Relaxed surfaces of CaC2Zr2O (P4/nmm)

Miller indices refer to the conventional cell with roughly a = 3.3 Å, c = 14.4 Å. A slab's termination, or an adsorbate's site, needn't be the most stable one. Unless it was free, the lattice is the bulk crystal's, which may come from another functional.

A (001) slab with H added as an adsorbate (C16Ca8HO8Zr16), relaxed in r2SCAN with the first 24 atoms held:
49
Lattice="6.6674 0 0 0 6.6674 0 0 0 27.0185" pbc="T T F"
Ca 2.5 2.5 6.283
Ca 5.834 2.5 6.283
Ca 2.5 5.834 6.283
Ca 5.834 5.834 6.283
O 0.833 0.833 6.4
O 4.167 0.833 6.4
O 0.833 4.167 6.4
O 4.167 4.167 6.4
Zr 0.833 0.833 8.73
Zr 4.167 0.833 8.73
C 2.5 2.5 8.739
C 5.834 2.5 8.739
Zr 0.833 4.167 8.73
Zr 4.167 4.167 8.73
C 2.5 5.834 8.739
C 5.834 5.834 8.739
C 0.833 0.833 11.071
C 4.167 0.833 11.071
Zr 2.5 2.5 11.086
Zr 5.834 2.5 11.086
C 0.833 4.167 11.071
C 4.167 4.167 11.071
Zr 2.5 5.834 11.086
Zr 5.834 5.834 11.086
C 2.5 2.504 13.428
C 5.834 2.497 13.443
C 2.5 5.831 13.428
C 5.834 5.838 13.443
Zr 0.83 0.833 13.459
Zr 4.171 0.833 13.459
Zr 0.835 4.167 13.46
Zr 4.166 4.167 13.46
C 0.837 0.833 15.784
C 4.164 0.833 15.784
Zr 2.5 2.493 15.845
C 0.814 4.167 15.771
C 4.186 4.167 15.771
Zr 2.5 5.841 15.845
Zr 5.834 2.494 15.864
Zr 5.834 5.84 15.864
O 2.5 2.575 17.962
O 2.5 5.759 17.962
O 5.834 2.503 18.094
O 5.834 5.832 18.094
Ca 0.834 4.167 18.282
Ca 4.167 4.167 18.282
Ca 0.908 0.833 18.429
Ca 4.093 0.833 18.429
H 2.5 0.833 20.161

A (001) slab with H added as an adsorbate (C16Ca8HO8Zr16), relaxed in r2SCAN with the first 24 atoms held:
49
Lattice="6.6674 0 0 0 6.6674 0 0 0 27.0185" pbc="T T F"
Ca 2.5 2.5 6.283
Ca 5.834 2.5 6.283
Ca 2.5 5.834 6.283
Ca 5.834 5.834 6.283
O 0.833 0.833 6.4
O 4.167 0.833 6.4
O 0.833 4.167 6.4
O 4.167 4.167 6.4
Zr 0.833 0.833 8.73
Zr 4.167 0.833 8.73
C 2.5 2.5 8.739
C 5.834 2.5 8.739
Zr 0.833 4.167 8.73
Zr 4.167 4.167 8.73
C 2.5 5.834 8.739
C 5.834 5.834 8.739
C 0.833 0.833 11.071
C 4.167 0.833 11.071
Zr 2.5 2.5 11.086
Zr 5.834 2.5 11.086
C 0.833 4.167 11.071
C 4.167 4.167 11.071
Zr 2.5 5.834 11.086
Zr 5.834 5.834 11.086
Zr 0.824 0.824 13.414
Zr 4.177 0.824 13.414
C 2.5 2.5 13.45
Zr 0.824 4.177 13.414
Zr 4.177 4.177 13.414
C 5.834 2.5 13.455
C 2.5 5.834 13.455
C 5.834 5.834 13.472
Zr 2.5 2.5 15.617
C 0.845 0.845 15.809
C 4.155 0.845 15.809
Zr 5.834 2.5 15.788
C 0.845 4.155 15.809
C 4.155 4.155 15.809
Zr 2.5 5.834 15.788
Zr 5.834 5.834 15.774
O 5.834 2.5 18.176
O 2.5 5.834 18.176
O 5.834 5.834 18.176
Ca 0.794 0.794 18.264
Ca 4.207 0.794 18.264
Ca 0.794 4.207 18.264
Ca 4.207 4.207 18.264
O 2.5 2.5 18.916
H 2.5 2.5 19.883
